Relaxed surfaces of Bi2Sb3As3O12 (P-1)

Miller indices refer to the conventional cell with roughly a = 9.1 Å, b = 12.9 Å, c = 6.8 Å, alpha = 90.0°, beta = 125.8°, gamma = 90.0°. A slab's termination, or an adsorbate's site, needn't be the most stable one. Unless it was free, the lattice is the bulk crystal's, which may come from another functional.

A (010) slab (6 As, 4 Bi, 24 O and 6 Sb atoms), relaxed in r2SCAN:
40
Lattice="6.8345 0 0 1.4375 7.3722 0 0 0 25.314" pbc="T T F"
Sb 4.196 1.151 7.217
As 1.631 4.773 7.4
O 7.163 7.322 7.495
O 3.038 3.67 7.556
O 5.367 2.533 8.005
Sb 0.631 0.668 8.116
O 2.629 6.107 8.093
Sb 4.809 4.435 8.151
O 7.553 4.304 8.839
O 3.29 0.624 8.862
O 6.95 0.612 10.043
O 4.281 4.278 10.068
Bi 4.102 0.914 10.781
Bi 1.448 4.6 10.814
O 1.998 2.497 10.883
O 6.133 6.183 10.857
As 0.936 1.222 11.524
As 5.095 4.917 11.539
O 2.294 0.087 11.647
O 6.458 3.786 11.654
O 4.634 0.425 13.667
O 1.908 4.099 13.66
As 3.27 2.968 13.775
As 7.43 6.663 13.79
O 6.368 5.387 14.431
O 2.232 1.701 14.457
Bi 6.917 3.285 14.5
Bi 4.263 6.971 14.533
O 4.085 3.607 15.246
O 8.25 7.273 15.271
O 0.813 3.581 16.475
O 5.076 7.261 16.452
O 5.736 1.778 17.221
Sb 3.556 3.45 17.163
Sb 7.734 7.217 17.198
O 2.999 5.352 17.309
O 1.202 0.563 17.818
O 5.328 4.215 17.758
As 6.735 3.112 17.914
Sb 4.17 6.734 18.097

A (21-1) slab (18 As, 12 Bi, 72 O and 18 Sb atoms), relaxed in r2SCAN with the first 60 atoms held:
120
Lattice="11.0804 0 0 5.513 14.0734 0 0 0 29.5546" pbc="T T F"
O 11.823 12.787 11.606
O 6.314 12.9 11.567
Sb 3.948 1.794 11.861
As 9.534 1.997 11.972
O 5.013 10.315 12.022
O 10.535 10.242 12.051
As 9.504 8.811 12.398
As 4.006 8.869 12.383
O 7.883 9.533 12.428
O 13.438 9.539 12.434
O 2.732 5.906 12.789
O 8.258 5.9 12.784
As 6.609 6.57 12.835
As 12.192 6.629 12.819
O 5.602 5.124 13.196
O 11.16 5.197 13.167
As 12.162 13.442 13.245
Sb 6.667 13.645 13.356
O 4.301 2.539 13.65
O 9.872 2.652 13.612
O 10.523 12.911 13.77
O 15.973 12.911 13.823
O 13.142 12.135 13.913
Sb 6.06 3.368 14.045
Sb 11.693 3.457 13.999
O 7.717 12.126 13.977
Bi 6.93 10.201 14.276
Bi 12.438 10.158 14.26
O 6.875 7.224 14.464
O 12.443 7.242 14.465
O 8.842 9.581 15.091
O 14.354 9.563 15.09
Bi 3.28 6.647 15.294
Bi 8.788 6.604 15.279
Sb 9.658 13.436 15.51
O 2.576 4.67 15.642
O 8 4.679 15.577
Sb 15.105 13.348 15.556
O 10.825 3.894 15.732
O 5.194 3.894 15.785
O 0.332 0.079 15.943
O 5.904 0.193 15.905
Sb 9.05 3.16 16.198
As 3.556 3.363 16.31
O 4.557 11.608 16.388
O 10.115 11.681 16.359
As 9.108 10.234 16.72
As 14.606 10.176 16.736
O 7.459 10.904 16.771
O 12.986 10.899 16.765
O 7.834 7.272 17.127
O 13.36 7.266 17.121
As 11.711 7.936 17.172
As 6.213 7.994 17.156
O 10.704 6.49 17.533
O 5.182 6.563 17.504
As 0.67 0.734 17.582
Sb 6.256 0.937 17.694
O 3.894 4.018 17.949
O 9.403 3.905 17.987
O 12.581 9.285 8.005
O 7.1 9.407 8.057
Sb 12.762 11.2 8.27
As 7.012 5.332 8.425
As 12.487 5.377 8.398
As 7.256 11.116 8.434
O 2.612 4.135 8.656
O 8.321 4.226 8.857
O 5.891 4.298 9.389
O 5.678 11.179 9.362
O 11.126 11.189 9.401
O 11.363 4.43 9.469
O 7.467 6.439 9.747
O 13.116 6.432 9.703
Sb 1.357 2.765 9.796
O 13.851 10.658 9.823
Sb 7.034 2.705 9.865
O 8.245 10.689 9.876
Bi 12.683 8.863 10.126
Bi 7.112 8.85 10.174
Bi 9.211 5.57 10.824
O 3.73 8.047 10.817
O 9.22 8.063 10.803
Bi 3.691 5.615 10.856
Sb 10.135 11.905 10.935
Sb 15.767 11.976 10.872
O 2.765 3.308 11.198
O 8.402 3.309 11.324
O 5.679 2.53 11.362
O 11.086 2.59 11.389
O 10.198 0.141 18.165
O 4.525 0.201 18.192
O 7.315 13.496 18.231
O 12.952 13.497 18.356
Sb 5.583 4.9 18.62
Sb 11.03 4.829 18.683
O 11.987 8.758 18.738
Bi 6.506 11.235 18.731
Bi 12.027 11.189 18.699
O 6.497 8.742 18.751
Bi 14.115 7.942 19.429
Bi 8.606 7.955 19.38
Sb 3.17 0.027 19.69
O 7.473 6.116 19.679
O 12.946 6.147 19.731
O 8.25 10.366 19.807
Sb 14.361 14.04 19.759
O 13.682 10.372 19.852
O 15.434 12.375 20.085
O 4.592 5.616 20.154
O 10.039 5.626 20.193
O 9.827 12.507 20.166
O 7.397 12.579 20.698
O 13.106 12.67 20.899
As 8.461 5.689 21.12
As 8.705 11.473 21.13
As 14.311 11.428 21.156
Sb 2.955 5.605 21.285
O 8.618 7.398 21.497
O 3.137 7.52 21.55

A (210) slab (18 As, 12 Bi, 72 O and 18 Sb atoms), relaxed in r2SCAN with the first 44 atoms held:
120
Lattice="6.8345 0 0 1.2504 27.5873 0 0 0 25.1935" pbc="T T F"
O 0.878 7.609 10.822
O 0.657 11.271 10.789
O 4.905 21.405 10.817
O 4.685 25.067 10.784
O 1.702 14.921 11.145
O 4.516 1.016 11.194
O 4.326 4.871 11.409
O 1.568 18.672 11.508
As 1.943 8.511 11.928
As 5.952 22.357 11.888
Sb 3.431 14.428 11.984
Sb 6.281 0.556 12.079
O 6.115 13.638 12.074
O 3.448 27.467 12.1
As 3.092 1.396 12.224
O 5.077 10.829 12.198
O 2.31 24.609 12.215
O 2.902 12.529 12.337
Sb 6.989 15.367 12.279
Bi 5.593 7.897 12.38
Bi 2.759 21.725 12.371
O 6.954 26.25 12.371
Bi 6.898 11.834 12.814
O 6.787 21.068 12.823
Bi 4.148 25.593 12.823
Sb 5.502 4.364 12.915
O 2.754 7.202 12.857
O 0.58 8.901 12.996
As 2.564 18.335 12.97
O 4.597 22.708 12.979
O 6.376 6.092 13.119
Sb 6.209 19.175 13.114
O 3.458 19.851 13.094
Sb 2.225 5.302 13.21
As 3.713 11.219 13.266
As 7.789 24.961 13.305
O 4.088 1.059 13.686
O 1.33 14.86 13.784
O 3.954 4.809 14.049
O 1.14 18.714 13.999
O 4.999 8.46 14.404
O 4.778 12.122 14.371
O 2.222 22.25 14.409
O 2.001 25.913 14.376
O 0.607 0.224 7.629
O 3.23 6.646 7.632
O 4.631 13.909 7.618
O 7.35 20.424 7.605
O 7.038 4.92 8.155
As 4.441 7.769 8.156
O 4.16 18.769 8.2
As 1.68 21.539 8.228
O 2.304 12.639 8.292
O 6.191 26.426 8.332
Sb 5.675 0.592 8.429
As 3.032 14.186 8.367
O 0.946 10.112 8.58
O 4.934 23.872 8.583
Bi 1.302 6.921 8.668
Bi 5.421 20.753 8.673
O 5.44 11.608 9.031
O 2.642 25.455 9.012
O 3.341 8.769 9.132
Sb 5.859 13.526 9.115
Sb 3.061 27.376 9.102
O 7.313 22.491 9.16
As 1.09 3.928 9.316
Sb 5.262 17.584 9.288
Sb 4.885 4.763 9.491
O 5.166 6.744 9.511
Sb 2.198 18.529 9.55
Bi 6.672 24.68 9.538
Bi 2.697 10.873 9.566
O 2.371 20.529 9.609
As 6.447 10.253 9.696
As 3.598 24.075 9.687
O 2.112 5.275 9.825
O 6.257 19.156 9.853
O 4.032 13.938 10.035
O 0.016 0.178 10.118
O 6.561 4.05 10.497
O 3.787 17.699 10.575
O 1.869 2.031 14.618
O 5.929 15.68 14.697
O 5.64 19.552 15.075
O 1.624 5.792 15.159
O 6.234 0.575 15.34
O 3.544 14.455 15.368
As 6.044 9.478 15.497
As 3.309 23.243 15.507
Sb 3.458 1.201 15.644
Bi 2.959 8.857 15.627
O 4.536 26.789 15.584
O 7.325 12.987 15.683
Sb 0.771 14.967 15.702
Bi 7.069 22.638 15.655
Sb 0.394 2.147 15.906
As 4.566 15.802 15.878
O 6.428 24.827 16.033
Sb 6.631 6.204 16.079
O 2.315 10.961 16.061
Sb 3.846 19.942 16.092
O 7.051 8.122 16.162
O 4.265 21.863 16.181
Bi 4.355 12.809 16.526
Bi 1.486 26.565 16.52
O 4.71 9.618 16.614
O 1.973 23.446 16.611
As 2.624 5.545 16.827
Sb 6.816 19.139 16.765
O 3.353 7.091 16.901
O 7.55 20.892 16.862
O 1.496 0.961 16.993
As 1.215 11.962 17.037
O 5.453 14.81 17.038
As 5.227 25.778 16.965
O 1.026 5.821 17.575
O 2.426 13.084 17.561
O 5.049 19.506 17.565
O 6.391 26.893 17.589

A (121) slab (24 As, 16 Bi, 96 O and 24 Sb atoms), relaxed in r2SCAN with the first 74 atoms held:
160
Lattice="14.2814 0 0 -2.3901 14.9447 0 0 0 28.3814" pbc="T T F"
O 0.479 4.964 11.358
As 1.696 9.628 11.505
O 3.177 5.714 11.588
O 1.173 7.949 11.645
O 3.478 9.422 11.624
Sb 8.803 8.794 11.65
Bi 5.377 1.521 11.843
Bi 5.809 5.67 11.856
Sb -0.006 13.342 12.049
O 8.01 1.477 12.112
O 5.319 12.713 12.075
O 7.624 14.187 12.055
As 7.101 12.507 12.194
O 10.708 2.227 12.341
O 2.75 13.117 12.496
O 2.789 0.286 12.58
As 12.458 2.023 12.551
O 12.611 6.068 12.653
As 2.928 4.429 12.795
O 10.283 8.213 12.885
O 4.679 4.193 12.972
Sb -1.254 7.971 13.107
O 7.402 4.94 13.16
Sb 5.737 8.999 13.154
O 5.296 7.107 13.3
O 7.685 8.741 13.289
Bi 10.059 4.872 13.405
Bi 9.556 0.768 13.463
O 9.54 11.844 13.579
O 11.929 13.478 13.568
O 12.213 0.7 13.708
Sb 11.488 11.586 13.714
Sb 4.197 12.614 13.761
O 0.655 1.447 13.896
O 6.942 12.372 13.983
As 2.406 1.211 14.073
O 4.614 14.517 14.215
As 7.157 3.617 14.317
O 2.544 5.354 14.289
O 0.194 7.468 14.372
O 8.907 3.413 14.527
As 10.124 8.077 14.674
O 11.605 4.163 14.756
O 9.601 6.398 14.814
Sb 2.949 7.243 14.819
O 11.906 7.872 14.793
Bi -0.044 4.119 15.025
Bi 11.415 14.915 15.012
O -0.534 11.163 15.244
Sb 8.422 11.791 15.218
O 1.771 12.636 15.223
O -0.234 14.871 15.281
As 1.247 10.957 15.363
O 4.854 0.677 15.51
As 6.604 0.473 15.72
O 11.177 11.566 15.665
O 8.827 13.68 15.748
O 6.758 4.517 15.822
As 11.356 2.878 15.964
O 13.107 2.642 16.141
O 4.429 6.662 16.054
O 1.549 3.389 16.329
Sb 7.174 6.42 16.276
Sb -0.117 7.448 16.323
O -0.557 5.556 16.469
O 1.831 7.19 16.458
Bi 4.206 3.321 16.574
Bi 1.312 14.162 16.632
O 3.687 10.293 16.748
O 6.075 11.927 16.737
Sb 5.635 10.035 16.883
Sb -1.657 11.063 16.93
O 3.969 14.094 16.877
O 6.693 14.841 17.065
Sb 10.807 0.397 7.091
O 10.685 2.289 7.211
O 6.546 14.93 7.523
O 12.097 4.74 7.58
O 11.809 10.075 8.145
As -0.631 4.982 8.275
Bi 11.773 7.899 8.468
O -0.236 8.286 8.544
Sb 0.272 10.124 8.483
O 9.486 7.823 8.746
O 11.35 14.648 8.794
As 3.325 2.197 8.929
Bi 10.942 3.5 8.939
As -1.173 14.291 9.042
O 1.75 1.091 9.118
O 13.663 3.412 9.146
O 2.254 3.583 9.134
O 10.959 0.016 9.159
As 8.492 6.518 9.234
O 9.621 5.129 9.255
Sb 6.407 14.898 9.48
O 8.767 1.917 9.592
O 3.915 7.45 9.652
O 1.862 9.751 9.717
O 12.971 5.993 9.769
Sb 4.505 9.258 9.916
Sb 11.665 10.619 10.011
Bi 1.962 6.65 10.107
O -0.667 10.86 10.103
Sb 10.165 14.315 10.344
O 6.002 0.091 10.402
O 11.631 8.707 10.444
O 1.126 13.559 10.432
Sb 3.054 13.171 10.531
O 3.742 2.155 10.613
Bi 0.866 2.778 10.563
O 6.489 3.04 10.772
O -1.488 13.998 10.778
O 12.874 1.198 11.013
As 8.218 2.887 11.032
O 8.456 6.913 11.076
O 6.023 8.918 11.184
As 12.997 5.017 11.285
As 8.454 14.717 17.137
O 1.1 10.875 17.165
As 1.334 1.986 17.399
O -1.218 12.974 17.38
O 10.942 3.731 17.476
O 8.608 5.846 17.585
O 3.06 1.866 17.706
O 5.803 2.607 17.793
As 4.267 6.495 17.849
Bi 8.659 2.051 17.872
O 3.71 4.837 17.996
O 6.05 6.212 17.951
O 9.582 11.006 18.028
Sb 11.204 5.563 18.174
Bi 5.196 13.11 18.313
Sb 2.658 10.474 18.411
O 7.772 8.987 18.461
As 9.556 9.291 18.493
O 3.24 12.285 18.7
O 8.421 13.751 18.679
O 0.728 2.947 18.834
O 5.295 10.058 18.838
Sb 0.669 4.908 18.989
O 11.722 14.762 19.045
As -1.427 13.4 19.187
O 7.293 1.16 19.261
O 10.169 1.432 19.274
O 12.853 4.864 19.312
Bi 12.811 1.473 19.421
O 7.645 3.675 19.38
As 6.172 2.511 19.497
Sb 8.107 5.625 19.483
O 11.826 12.047 19.486
O 10.054 5.218 19.705
Bi 9.586 11.892 19.98
Sb 6.809 9.686 20.107
O 7.343 11.516 20.082
O 9.612 9.68 20.215
As 7.81 14.824 20.174
O 11.775 0.156 20.806
O 0.471 4.786 20.955
O 12.979 2.742 21.164
As 13.025 4.451 21.238

A (100) slab (12 As, 8 Bi, 48 O and 12 Sb atoms), relaxed in r2SCAN with the first 40 atoms held:
80
Lattice="6.8345 0 0 -0.0935 13.4334 0 0 0 30.3696" pbc="T T F"
O 3.341 8.136 12.021
O 6.727 10.931 12.187
As 1.22 1.064 12.329
As 4.608 5.23 12.361
Sb 4.865 1.835 12.693
Bi 1.415 4.492 12.657
O 2.114 2.493 12.854
O 5.443 3.737 12.917
O 0.966 7.313 13.277
O 6.631 1.155 13.423
O 4.422 11.435 13.361
O 3.253 5.277 13.506
O 5.61 8.852 13.866
O 2.104 10.097 13.929
Bi 2.804 8.098 14.126
Sb 6.188 10.754 14.09
As 6.445 7.36 14.422
As 2.999 11.525 14.454
O 4.326 1.658 14.597
O 0.878 4.453 14.762
O 0.657 7.992 15.708
O 3.995 10.81 15.773
Sb 5.502 0.768 15.912
As 1.943 5.028 16.069
Bi 5.593 4.315 16.34
Sb 2.225 1.593 16.447
O 6.376 2.379 16.571
O 2.754 3.518 16.614
O 5.077 7.19 16.948
O 1.702 11.414 17.026
O 3.954 0.894 17.124
O 0.58 5.118 17.202
O 2.902 8.79 17.536
O 6.115 9.929 17.579
Sb 3.431 10.715 17.703
Bi 0.063 7.993 17.81
As 3.713 7.281 18.081
Sb 0.155 11.541 18.238
O 1.661 1.498 18.378
O 4.999 4.317 18.442
O 3.122 2.934 7.63
O 6.028 4.599 7.673
Sb 3.858 1.424 8.581
As 0.39 5.48 8.56
Bi 4.1 4.578 8.732
Sb 0.601 2.235 9.196
O 4.995 2.743 9.526
O 3.599 7.649 9.57
O 0.924 4.128 9.703
O 6.085 6.296 9.657
O 0.482 11.708 9.802
O 2.376 1.459 9.857
O 4.85 10.144 10.031
O 1.293 9.035 10.439
Sb 5.533 11.8 10.64
As 2.268 7.504 10.68
Bi 5.362 8.115 10.7
O 0.118 1.748 11.09
O 3.578 4.713 11.073
Sb 1.701 10.847 11.057
Sb 6.663 1.654 19.415
O 4.763 7.733 19.394
O 1.502 10.726 19.431
Bi 2.968 4.352 19.748
As 6.059 4.969 19.778
As 2.685 0.803 19.947
O 0.248 3.471 20.011
O 3.377 2.272 20.453
O 6.056 10.968 20.503
O 1.07 0.834 20.713
O 2.314 6.153 20.805
O 0.687 8.336 20.768
O 4.741 4.755 20.895
O 3.572 9.792 20.925
Sb 1.006 10.23 21.296
Bi 4.4 7.925 21.681
As 4.69 10.953 21.705
As 1.237 7.008 21.921
O 2.474 7.92 22.725
O 5.436 9.68 22.655
